Relaxed structures from a DFT study of an adlayer of CH3O on Al-terminated Al3Ta(110)

They can include metastable forms and reference structures, such as a clean host or a free molecule. Learned potentials proposed many of the starting structures, and made any amorphous part.

A slab (Al66C17H51O17Ta18), relaxed in rev-vdW-DF2 with the first 48 atoms held:
169
Lattice="10.8783 0 0 -2.7196 12.8247 0 0 0 25" pbc="T T F"
Al 1.36 2.138 6
Al 4.079 2.138 6
Al 6.799 2.138 6
Al 9.518 2.138 6
Al -1.36 6.412 6
Al 1.36 6.412 6
Al 4.079 6.412 6
Al 6.799 6.412 6
Al -1.36 10.687 6
Al 1.36 10.687 6
Al 4.079 10.687 6
Al 6.799 10.687 6
Al 0 0 7.36
Ta 2.72 0 7.36
Al 5.439 0 7.36
Ta 8.159 0 7.36
Ta 0 4.275 7.36
Al 2.72 4.275 7.36
Ta 5.439 4.275 7.36
Al 8.159 4.275 7.36
Al 0 8.55 7.36
Ta 2.72 8.55 7.36
Al 5.439 8.55 7.36
Ta 8.159 8.55 7.36
Al 1.36 2.138 8.72
Al 4.079 2.138 8.72
Al 6.799 2.138 8.72
Al 9.518 2.138 8.72
Al -1.36 6.412 8.72
Al 1.36 6.412 8.72
Al 4.079 6.412 8.72
Al 6.799 6.412 8.72
Al -1.36 10.687 8.72
Al 1.36 10.687 8.72
Al 4.079 10.687 8.72
Al 6.799 10.687 8.72
Ta 0 0 10.079
Al 2.72 0 10.079
Ta 5.439 0 10.079
Al 8.159 0 10.079
Al 0 4.275 10.079
Ta 2.72 4.275 10.079
Al 5.439 4.275 10.079
Ta 8.159 4.275 10.079
Ta 0 8.55 10.079
Al 2.72 8.55 10.079
Ta 5.439 8.55 10.079
Al 8.159 8.55 10.079
Al 1.361 2.131 11.428
Al 6.815 2.134 11.418
Al -1.337 6.418 11.409
Al 4.096 6.412 11.408
Al 6.816 10.697 11.395
Al 4.084 2.1 11.55
Al 9.525 2.136 11.535
Al 1.368 6.413 11.543
Al 6.811 6.404 11.529
Al -1.351 10.668 11.458
Al 1.395 10.663 11.46
Al 4.097 10.671 11.532
Ta 5.482 4.262 12.745
Ta 8.193 8.547 12.703
Ta 8.193 0.004 12.75
Al 2.748 4.228 12.837
Al 8.186 4.24 12.843
Ta 0.042 4.284 12.773
Ta 2.779 8.542 12.762
Al 5.471 8.495 12.824
Ta 0.013 12.746 12.77
Al 2.739 12.737 12.843
Al 0.022 8.573 12.88
Al -2.697 12.798 12.863
Al 6.83 10.607 14.042
Al 1.418 2.076 14.092
Al 6.784 2.066 14.09
Al 4.187 6.342 14.08
Al -1.228 6.42 14.077
Al -1.353 10.739 14.296
Al 1.345 10.662 14.336
O 2.502 7.006 14.739
O 7.926 7.066 14.663
O 5.179 11.337 14.675
O 5.067 2.589 14.76
O -0.304 2.787 14.752
Al 9.385 1.322 14.918
Al 1.267 5.569 14.895
Al 6.744 5.565 14.887
Al 4.041 9.817 14.87
Al 3.863 1.033 15.002
O 7.987 10.865 15.462
O 7.826 2.164 15.63
O 5.219 6.409 15.635
O 2.391 2.05 15.655
H 3.987 4.099 15.697
O -0.206 6.56 15.678
H 6.823 8.45 15.747
O -0.106 10.384 15.652
O 2.625 10.677 15.724
H 9.501 4.258 15.761
C 7.775 7.911 15.829
H 1.497 8.456 15.771
H 8.609 8.609 15.818
H 4.055 12.666 15.801
C 4.821 3.427 15.918
C 4.957 12.057 15.913
C -0.558 3.56 15.964
C 2.313 7.76 15.96
H 5.731 3.979 16.162
H 3.238 8.277 16.223
H 5.84 12.645 16.154
H 0.364 4.058 16.262
O 4.974 9.259 16.326
O 2.092 4.967 16.367
O 7.55 5.056 16.4
O 10.157 0.798 16.469
O 4.602 0.579 16.557
H 7.774 7.297 16.736
H 4.829 11.343 16.723
H 4.552 2.805 16.776
H 10.025 2.892 16.774
H 2.063 7.082 16.779
C -0.265 9.785 16.94
C 7.854 10.883 16.878
C 1.977 1.778 16.995
C 7.481 2.12 17.016
C 4.949 6.347 17.037
H -1.152 9.153 16.975
H 1.875 0.69 17.145
C -0.463 6.536 17.084
C 2.45 10.758 17.134
H 1.018 2.25 17.193
H 6.518 2.593 17.19
H 0.588 9.157 17.201
H 6.895 11.306 17.168
H 4.008 6.837 17.274
H -1.376 7.083 17.323
H 7.906 9.863 17.289
H -2.221 11.487 17.312
H 7.413 1.082 17.367
H 4.878 5.304 17.374
H -0.577 5.506 17.447
H 1.507 11.249 17.357
H 8.237 2.641 17.606
H 5.753 6.839 17.59
H 0.366 7.004 17.633
H 2.466 9.752 17.583
H 3.251 11.343 17.594
H 2.717 2.175 17.696
C 5.106 9.284 17.712
H -0.366 10.563 17.715
C 2.118 4.849 17.75
C 7.598 5.071 17.789
C 4.659 0.731 17.937
C 10.061 0.804 17.857
H 6.057 8.812 18.023
H 3.007 4.277 18.076
H 5.12 10.308 18.144
H 9.181 0.244 18.238
H 1.231 4.322 18.158
H 8.52 4.58 18.157
H 7.605 6.096 18.22
H 4.292 8.741 18.234
H 0.074 0.341 18.32
H 5.601 0.321 18.347
H 4.625 1.789 18.276
H 9.989 1.824 18.294
H 6.746 4.54 18.259
H 2.169 5.832 18.271
H 3.829 0.211 18.46

A slab (Al66C17H51O17Ta18), relaxed in rev-vdW-DF2 with the first 48 atoms held:
169
Lattice="10.8783 0 0 -2.7196 12.8247 0 0 0 25" pbc="T T F"
Al 1.36 2.138 6
Al 4.079 2.138 6
Al 6.799 2.138 6
Al 9.518 2.138 6
Al -1.36 6.412 6
Al 1.36 6.412 6
Al 4.079 6.412 6
Al 6.799 6.412 6
Al -1.36 10.687 6
Al 1.36 10.687 6
Al 4.079 10.687 6
Al 6.799 10.687 6
Al 0 0 7.36
Ta 2.72 0 7.36
Al 5.439 0 7.36
Ta 8.159 0 7.36
Ta 0 4.275 7.36
Al 2.72 4.275 7.36
Ta 5.439 4.275 7.36
Al 8.159 4.275 7.36
Al 0 8.55 7.36
Ta 2.72 8.55 7.36
Al 5.439 8.55 7.36
Ta 8.159 8.55 7.36
Al 1.36 2.138 8.72
Al 4.079 2.138 8.72
Al 6.799 2.138 8.72
Al 9.518 2.138 8.72
Al -1.36 6.412 8.72
Al 1.36 6.412 8.72
Al 4.079 6.412 8.72
Al 6.799 6.412 8.72
Al -1.36 10.687 8.72
Al 1.36 10.687 8.72
Al 4.079 10.687 8.72
Al 6.799 10.687 8.72
Ta 0 0 10.079
Al 2.72 0 10.079
Ta 5.439 0 10.079
Al 8.159 0 10.079
Al 0 4.275 10.079
Ta 2.72 4.275 10.079
Al 5.439 4.275 10.079
Ta 8.159 4.275 10.079
Ta 0 8.55 10.079
Al 2.72 8.55 10.079
Ta 5.439 8.55 10.079
Al 8.159 8.55 10.079
Al 1.36 2.131 11.427
Al 6.815 2.134 11.417
Al -1.337 6.418 11.408
Al 4.096 6.412 11.408
Al 6.816 10.697 11.394
Al 4.084 2.1 11.549
Al 9.525 2.136 11.534
Al 1.368 6.413 11.543
Al 6.811 6.404 11.529
Al -1.351 10.668 11.458
Al 1.395 10.663 11.46
Al 4.097 10.671 11.531
Ta 8.194 0.004 12.749
Ta 5.482 4.261 12.745
Ta 8.194 8.546 12.702
Al 2.748 4.228 12.837
Al 8.186 4.24 12.843
Ta 0.042 4.284 12.772
Ta 2.779 8.542 12.762
Al 5.471 8.495 12.824
Ta 0.013 12.746 12.77
Al 2.739 12.737 12.842
Al 0.023 8.574 12.88
Al -2.697 12.798 12.863
Al 6.829 10.608 14.041
Al 1.418 2.076 14.09
Al 6.784 2.066 14.089
Al 4.187 6.342 14.079
Al -1.228 6.42 14.077
Al -1.353 10.738 14.294
Al 1.345 10.662 14.334
O 2.503 7.007 14.737
O 7.926 7.065 14.662
O 5.179 11.34 14.675
O 5.068 2.591 14.759
O -0.303 2.788 14.751
Al 9.386 1.323 14.915
Al 1.268 5.57 14.893
Al 6.743 5.565 14.885
Al 4.041 9.819 14.867
Al 3.863 1.036 14.999
O 7.988 10.865 15.459
O 7.828 2.165 15.629
O 5.22 6.41 15.634
O 2.393 2.054 15.652
H 3.99 4.102 15.697
O -0.205 6.56 15.676
H 6.822 8.45 15.745
O -0.106 10.385 15.651
O 2.626 10.678 15.722
H 9.501 4.257 15.76
C 7.774 7.912 15.827
H 1.501 8.46 15.767
H 8.608 8.61 15.815
H 4.055 12.671 15.8
C 4.823 3.428 15.917
C 4.957 12.06 15.913
C -0.557 3.562 15.962
C 2.315 7.762 15.958
H 5.734 3.98 16.16
H 3.241 8.277 16.22
H 5.841 12.646 16.154
H 0.364 4.062 16.259
O 4.975 9.261 16.324
O 2.094 4.969 16.365
O 7.551 5.057 16.399
O 10.159 0.798 16.466
O 4.602 0.58 16.554
H 7.774 7.3 16.735
H 4.827 11.347 16.723
H 4.555 2.806 16.774
H 10.028 2.893 16.773
H 2.062 7.085 16.777
C -0.265 9.783 16.938
C 7.856 10.884 16.875
C 1.979 1.78 16.992
C 7.484 2.122 17.014
C 4.95 6.347 17.036
H -1.153 9.152 16.972
H 1.878 0.692 17.14
C -0.463 6.536 17.082
C 2.45 10.758 17.132
H 1.02 2.251 17.19
H 6.521 2.593 17.189
H 0.588 9.154 17.197
H 6.897 11.307 17.166
H 4.008 6.836 17.273
H -1.376 7.082 17.321
H 7.907 9.864 17.287
H -2.218 11.486 17.309
H 7.418 1.084 17.367
H 4.88 5.304 17.372
H -0.576 5.506 17.444
H 1.507 11.248 17.354
H 8.241 2.645 17.603
H 5.753 6.84 17.59
H 0.366 7.004 17.632
H 2.465 9.751 17.579
H 3.25 11.343 17.594
H 2.719 2.177 17.693
C 2.119 4.85 17.748
C 5.107 9.285 17.71
H -0.365 10.56 17.714
C 7.599 5.073 17.788
C 4.66 0.731 17.934
C 10.064 0.804 17.854
H 6.059 8.813 18.02
H 3.008 4.278 18.075
H 5.121 10.309 18.142
H 9.185 0.244 18.235
H 1.232 4.322 18.156
H 8.521 4.582 18.155
H 7.605 6.098 18.218
H 4.293 8.742 18.232
H 0.078 0.342 18.316
H 5.603 0.322 18.343
H 4.626 1.789 18.273
H 9.992 1.825 18.29
H 6.747 4.541 18.258
H 2.169 5.832 18.271
H 3.831 0.211 18.457

A slab (Al66C17H51O17Ta18), relaxed in rev-vdW-DF2 with the first 48 atoms held:
169
Lattice="10.8783 0 0 -2.7196 12.8247 0 0 0 25" pbc="T T F"
Al 1.36 2.138 6
Al 4.079 2.138 6
Al 6.799 2.138 6
Al 9.518 2.138 6
Al -1.36 6.412 6
Al 1.36 6.412 6
Al 4.079 6.412 6
Al 6.799 6.412 6
Al -1.36 10.687 6
Al 1.36 10.687 6
Al 4.079 10.687 6
Al 6.799 10.687 6
Al 0 0 7.36
Ta 2.72 0 7.36
Al 5.439 0 7.36
Ta 8.159 0 7.36
Ta 0 4.275 7.36
Al 2.72 4.275 7.36
Ta 5.439 4.275 7.36
Al 8.159 4.275 7.36
Al 0 8.55 7.36
Ta 2.72 8.55 7.36
Al 5.439 8.55 7.36
Ta 8.159 8.55 7.36
Al 1.36 2.138 8.72
Al 4.079 2.138 8.72
Al 6.799 2.138 8.72
Al 9.518 2.138 8.72
Al -1.36 6.412 8.72
Al 1.36 6.412 8.72
Al 4.079 6.412 8.72
Al 6.799 6.412 8.72
Al -1.36 10.687 8.72
Al 1.36 10.687 8.72
Al 4.079 10.687 8.72
Al 6.799 10.687 8.72
Ta 0 0 10.079
Al 2.72 0 10.079
Ta 5.439 0 10.079
Al 8.159 0 10.079
Al 0 4.275 10.079
Ta 2.72 4.275 10.079
Al 5.439 4.275 10.079
Ta 8.159 4.275 10.079
Ta 0 8.55 10.079
Al 2.72 8.55 10.079
Ta 5.439 8.55 10.079
Al 8.159 8.55 10.079
Al 1.361 2.13 11.434
Al 6.816 2.133 11.419
Al -1.337 6.413 11.403
Al 4.094 6.409 11.408
Al -1.35 10.673 11.434
Al 6.815 10.699 11.398
Al 4.085 2.101 11.541
Al 9.527 2.134 11.536
Al 1.369 6.403 11.544
Al 6.807 6.402 11.528
Al 1.392 10.665 11.457
Al 4.098 10.671 11.54
Ta 5.486 4.257 12.746
Ta 8.189 8.542 12.694
Ta 0.014 12.766 12.748
Ta 8.189 0.01 12.763
Al 2.749 4.211 12.842
Al 8.189 4.226 12.845
Ta 0.041 4.277 12.781
Ta 2.771 8.537 12.763
Al 5.461 8.498 12.835
Al 2.736 12.735 12.845
Al 0.021 8.553 12.853
Al -2.692 12.797 12.874
Al 6.75 10.625 14.046
Al 1.418 2.072 14.12
Al 6.82 2.065 14.103
Al 4.185 6.332 14.075
Al -1.225 6.407 14.059
Al -1.431 10.625 14.194
Al 1.308 10.632 14.305
O 7.943 7.08 14.647
O 5.095 2.629 14.726
O 2.491 6.977 14.721
O -0.295 2.783 14.788
O 5.109 11.319 14.766
Al 1.255 5.551 14.916
Al 6.754 5.587 14.872
Al 3.993 9.797 14.928
Al 3.911 1.063 14.96
Al 9.407 1.289 14.951
O 7.939 10.856 15.431
O 5.221 6.4 15.631
O -0.208 6.563 15.632
O -0.199 10.37 15.583
O 2.411 1.984 15.678
O 7.855 2.143 15.656
H 4.004 4.099 15.712
H 6.898 8.497 15.733
H 9.446 4.212 15.801
C 7.832 7.93 15.816
H 1.492 8.431 15.784
H 8.699 8.592 15.817
O 2.519 10.585 15.787
C 4.854 3.437 15.905
C 2.311 7.728 15.944
H 4.059 12.729 15.866
C -0.579 3.556 15.998
C 4.895 12.04 16.015
H 5.759 3.997 16.148
H 3.247 8.224 16.198
H -1.128 12.144 16.229
H 0.309 4.112 16.294
H 5.823 12.54 16.296
O 2.079 4.958 16.407
O 7.557 5.069 16.383
O 4.939 9.21 16.377
O 4.75 0.624 16.487
O 10.211 0.762 16.482
C -0.34 11.444 16.544
H 0.594 12.006 16.62
H 7.811 7.319 16.723
H 4.615 2.791 16.754
H 10.058 2.872 16.813
H 2.074 7.053 16.765
C 7.76 10.706 16.838
H 4.632 11.341 16.811
C 7.536 2.151 17.048
C 4.96 6.316 17.034
C -0.422 7.061 16.962
H -0.452 8.163 16.958
C 2.085 1.965 17.068
H 6.697 10.657 17.058
H 1.136 2.467 17.244
H 6.566 2.611 17.219
H 8.242 9.787 17.208
C 2.246 10.353 17.175
H 4.008 6.781 17.277
H 1.239 9.943 17.307
H 2.001 0.931 17.424
H 7.502 1.128 17.441
H 4.914 5.269 17.364
H -1.357 6.665 17.361
H 8.195 11.547 17.368
H -0.592 11.014 17.526
H 2.867 2.472 17.642
H 8.291 2.713 17.602
H 0.387 6.733 17.62
H 5.755 6.821 17.587
H 2.946 9.623 17.578
H 2.345 11.276 17.75
C 2.036 4.957 17.798
C 7.674 5.114 17.766
C 5.104 9.211 17.761
C 4.793 0.706 17.874
C 10.121 0.766 17.872
H 6.104 8.823 18.038
H 8.649 4.698 18.091
H 2.877 4.375 18.216
H 1.099 4.516 18.203
H 2.125 5.972 18.246
H 7.621 6.142 18.185
H 5.02 10.22 18.222
H 9.276 0.155 18.255
H 5.725 0.253 18.266
H 0.163 0.354 18.331
H 4.78 1.749 18.261
H 10.001 1.781 18.309
H 6.885 4.531 18.285
H 4.368 8.572 18.291
H 3.946 0.184 18.365

A slab (Al66C18H54O18Ta18), relaxed in rev-vdW-DF2 with the first 48 atoms held:
174
Lattice="10.8783 0 0 -2.7196 12.8247 0 0 0 25" pbc="T T F"
Al 1.36 2.138 6
Al 4.079 2.138 6
Al 6.799 2.138 6
Al 9.518 2.138 6
Al -1.36 6.412 6
Al 1.36 6.412 6
Al 4.079 6.412 6
Al 6.799 6.412 6
Al -1.36 10.687 6
Al 1.36 10.687 6
Al 4.079 10.687 6
Al 6.799 10.687 6
Al 0 0 7.36
Ta 2.72 0 7.36
Al 5.439 0 7.36
Ta 8.159 0 7.36
Ta 0 4.275 7.36
Al 2.72 4.275 7.36
Ta 5.439 4.275 7.36
Al 8.159 4.275 7.36
Al 0 8.55 7.36
Ta 2.72 8.55 7.36
Al 5.439 8.55 7.36
Ta 8.159 8.55 7.36
Al 1.36 2.138 8.72
Al 4.079 2.138 8.72
Al 6.799 2.138 8.72
Al 9.518 2.138 8.72
Al -1.36 6.412 8.72
Al 1.36 6.412 8.72
Al 4.079 6.412 8.72
Al 6.799 6.412 8.72
Al -1.36 10.687 8.72
Al 1.36 10.687 8.72
Al 4.079 10.687 8.72
Al 6.799 10.687 8.72
Ta 0 0 10.079
Al 2.72 0 10.079
Ta 5.439 0 10.079
Al 8.159 0 10.079
Al 0 4.275 10.079
Ta 2.72 4.275 10.079
Al 5.439 4.275 10.079
Ta 8.159 4.275 10.079
Ta 0 8.55 10.079
Al 2.72 8.55 10.079
Ta 5.439 8.55 10.079
Al 8.159 8.55 10.079
Al 1.381 2.134 11.409
Al 6.821 2.134 11.409
Al -1.338 6.409 11.409
Al 4.101 6.409 11.409
Al 1.381 10.683 11.409
Al 6.821 10.683 11.409
Al 4.093 2.12 11.534
Al 9.532 2.12 11.534
Al 1.373 6.395 11.534
Al 6.812 6.395 11.534
Al -1.347 10.67 11.534
Al 4.092 10.67 11.534
Al 2.756 4.228 12.834
Al 8.195 4.229 12.834
Ta 0.05 4.257 12.758
Ta 5.489 4.257 12.758
Al 0.036 8.503 12.834
Ta 2.769 8.531 12.758
Al 5.475 8.504 12.834
Ta 8.208 8.532 12.758
Al -2.683 12.778 12.834
Ta 0.05 12.807 12.758
Al 2.756 12.778 12.834
Ta 5.489 12.807 12.758
Al 1.433 2.083 14.085
Al 6.873 2.083 14.084
Al -1.286 6.358 14.084
Al 4.153 6.357 14.085
Al 1.433 10.632 14.085
Al 6.873 10.632 14.084
O -0.283 2.738 14.735
O 5.156 2.737 14.735
O 2.436 7.013 14.734
O 7.875 7.013 14.734
O -0.283 11.287 14.734
O 5.156 11.287 14.734
Al 3.986 1.252 14.904
Al 9.425 1.252 14.904
Al 1.267 5.527 14.904
Al 6.706 5.527 14.904
Al -1.453 9.802 14.904
Al 3.986 9.801 14.905
O 2.454 2.117 15.643
O 7.893 2.117 15.643
O -0.266 6.392 15.643
O 5.173 6.392 15.643
O 2.453 10.666 15.643
O 7.892 10.666 15.643
H 4.025 4.154 15.755
H 9.464 4.154 15.755
H 1.304 8.428 15.755
H 6.744 8.428 15.755
H -1.415 12.703 15.754
H 4.024 12.703 15.754
C -0.56 3.498 15.944
C 4.879 3.498 15.944
C 2.159 7.772 15.944
C 7.598 7.773 15.944
C -0.561 12.047 15.944
C 4.878 12.047 15.944
H 0.336 4.045 16.232
H 5.775 4.044 16.232
H 3.055 8.32 16.232
H 8.495 8.32 16.232
H 0.336 12.595 16.232
H 5.775 12.594 16.232
O 4.793 0.698 16.424
O 10.232 0.698 16.424
O 2.074 4.973 16.423
O 7.513 4.973 16.423
O -0.646 9.248 16.424
O 4.793 9.248 16.424
H 4.635 2.815 16.759
H 10.074 2.815 16.759
H 1.916 7.089 16.759
H 7.355 7.09 16.759
H -0.805 11.364 16.759
H 4.634 11.365 16.759
C 2.132 2.097 17.032
C 7.571 2.097 17.032
C -0.587 6.373 17.032
C 4.852 6.373 17.032
C 2.132 10.648 17.032
C 7.571 10.648 17.032
H 1.166 2.562 17.21
H 6.605 2.562 17.21
H 3.886 6.838 17.211
H 9.325 6.838 17.21
H 1.166 11.113 17.21
H 6.605 11.113 17.21
H 2.086 1.066 17.405
H 7.525 1.066 17.405
H -0.632 5.342 17.406
H 4.806 5.342 17.406
H 2.085 9.617 17.406
H 7.525 9.616 17.405
H 2.893 2.637 17.602
H 8.332 2.637 17.602
H 0.174 6.914 17.601
H 5.614 6.913 17.602
H 2.893 11.188 17.602
H 8.332 11.187 17.602
C 4.78 0.731 17.816
C 10.219 0.731 17.815
C 2.061 5.006 17.814
C 7.5 5.006 17.815
C -0.659 9.281 17.815
C 4.78 9.281 17.816
H 0.256 0.266 18.228
H 5.695 0.267 18.229
H 4.744 1.759 18.237
H 10.184 1.759 18.237
H 2.977 4.542 18.227
H 8.416 4.541 18.227
H 2.025 6.034 18.236
H 7.465 6.034 18.237
H 0.256 8.817 18.229
H 5.695 8.816 18.229
H -0.694 10.309 18.237
H 4.745 10.309 18.238
H 3.919 0.186 18.255
H 9.358 0.185 18.254
H 1.201 4.46 18.253
H 6.64 4.46 18.253
H -1.52 8.736 18.254
H 3.918 8.736 18.255

A slab (Al66C18H54O18Ta18), relaxed in rev-vdW-DF2 with the first 48 atoms held:
174
Lattice="10.8783 0 0 -2.7196 12.8247 0 0 0 25" pbc="T T F"
Al 1.36 2.138 6
Al 4.079 2.138 6
Al 6.799 2.138 6
Al 9.518 2.138 6
Al -1.36 6.412 6
Al 1.36 6.412 6
Al 4.079 6.412 6
Al 6.799 6.412 6
Al -1.36 10.687 6
Al 1.36 10.687 6
Al 4.079 10.687 6
Al 6.799 10.687 6
Al 0 0 7.36
Ta 2.72 0 7.36
Al 5.439 0 7.36
Ta 8.159 0 7.36
Ta 0 4.275 7.36
Al 2.72 4.275 7.36
Ta 5.439 4.275 7.36
Al 8.159 4.275 7.36
Al 0 8.55 7.36
Ta 2.72 8.55 7.36
Al 5.439 8.55 7.36
Ta 8.159 8.55 7.36
Al 1.36 2.138 8.72
Al 4.079 2.138 8.72
Al 6.799 2.138 8.72
Al 9.518 2.138 8.72
Al -1.36 6.412 8.72
Al 1.36 6.412 8.72
Al 4.079 6.412 8.72
Al 6.799 6.412 8.72
Al -1.36 10.687 8.72
Al 1.36 10.687 8.72
Al 4.079 10.687 8.72
Al 6.799 10.687 8.72
Ta 0 0 10.079
Al 2.72 0 10.079
Ta 5.439 0 10.079
Al 8.159 0 10.079
Al 0 4.275 10.079
Ta 2.72 4.275 10.079
Al 5.439 4.275 10.079
Ta 8.159 4.275 10.079
Ta 0 8.55 10.079
Al 2.72 8.55 10.079
Ta 5.439 8.55 10.079
Al 8.159 8.55 10.079
Al 4.058 2.133 11.409
Al 9.497 2.134 11.409
Al 1.338 6.409 11.408
Al 6.777 6.409 11.408
Al -1.382 10.683 11.409
Al 4.058 10.684 11.409
Al 1.346 2.119 11.534
Al 6.785 2.119 11.534
Al 4.066 6.394 11.534
Al 9.505 6.394 11.534
Al 1.346 10.669 11.535
Al 6.786 10.669 11.535
Al 2.684 4.228 12.834
Al 8.123 4.228 12.834
Ta -0.049 4.257 12.758
Ta 5.391 4.256 12.758
Al -0.036 8.503 12.834
Ta 2.671 8.531 12.758
Al 5.404 8.503 12.833
Ta 8.11 8.531 12.758
Ta -0.049 12.807 12.759
Al 2.685 12.778 12.834
Ta 5.391 12.807 12.758
Al 8.123 12.779 12.833
Al 4.006 2.081 14.085
Al 9.445 2.081 14.085
Al 1.286 6.356 14.084
Al 6.726 6.356 14.084
Al -1.434 10.631 14.085
Al 4.004 10.63 14.084
O 0.283 2.737 14.734
O 5.723 2.736 14.733
O 3.004 7.012 14.733
O 8.443 7.012 14.733
O 0.283 11.286 14.734
O 5.722 11.286 14.733
Al 1.454 1.252 14.903
Al 6.893 1.251 14.903
Al 4.174 5.526 14.903
Al 9.612 5.526 14.903
Al 1.453 9.8 14.904
Al 6.893 9.8 14.904
O 2.987 2.117 15.644
O 8.425 2.119 15.644
O 0.267 6.392 15.643
O 5.706 6.391 15.643
O 2.985 10.667 15.644
O 8.424 10.665 15.644
H 1.415 4.153 15.754
H 6.851 4.154 15.755
H -1.306 8.428 15.755
H 4.136 8.427 15.754
H 1.414 12.701 15.757
H 6.853 12.701 15.754
C 0.56 3.497 15.944
C 5.999 3.495 15.944
C 3.281 7.772 15.942
C 8.719 7.771 15.944
C 0.56 12.045 15.945
C 5.998 12.046 15.943
H -0.336 4.045 16.232
H 5.101 4.041 16.232
H 2.384 8.319 16.23
H 7.822 8.318 16.233
H -0.338 12.591 16.234
H 5.101 12.593 16.23
O 0.646 0.696 16.421
O 6.085 0.697 16.422
O 3.366 4.973 16.423
O 8.807 4.973 16.423
O 0.646 9.246 16.423
O 6.085 9.246 16.424
H 0.803 2.814 16.758
H 6.244 2.812 16.758
H 3.523 7.088 16.757
H 8.964 7.087 16.757
H 0.803 11.36 16.758
H 6.241 11.362 16.758
C 3.307 2.098 17.034
C 8.746 2.098 17.034
C 0.589 6.372 17.032
C 6.027 6.372 17.032
C -2.134 10.646 17.033
C 3.306 10.648 17.033
H 4.275 2.558 17.212
H 9.715 2.558 17.21
H 1.555 6.836 17.209
H 6.994 6.835 17.21
H -1.167 11.11 17.211
H 4.272 11.112 17.211
H 3.349 1.066 17.407
H 8.788 1.066 17.407
H 0.635 5.341 17.404
H 6.072 5.341 17.405
H 3.352 9.616 17.406
H 8.789 9.615 17.407
H 2.547 2.641 17.603
H 7.988 2.642 17.603
H -0.172 6.913 17.602
H 5.267 6.913 17.602
H 2.545 11.188 17.602
H 7.984 11.188 17.602
C 0.659 0.73 17.813
C 6.099 0.732 17.814
C 3.38 5.006 17.815
C 8.82 5.007 17.815
C 0.659 9.28 17.815
C 6.097 9.279 17.815
H 5.184 0.269 18.228
H 10.621 0.268 18.226
H 0.696 1.758 18.235
H 6.136 1.761 18.234
H 2.465 4.542 18.229
H 7.905 4.544 18.229
H 3.417 6.034 18.236
H 8.857 6.036 18.235
H -0.256 8.816 18.228
H 5.181 8.815 18.228
H 0.694 10.308 18.236
H 6.133 10.307 18.237
H 1.519 0.183 18.252
H 6.96 0.187 18.253
H 4.241 4.46 18.253
H 9.681 4.462 18.253
H 1.52 8.735 18.254
H 6.958 8.734 18.255
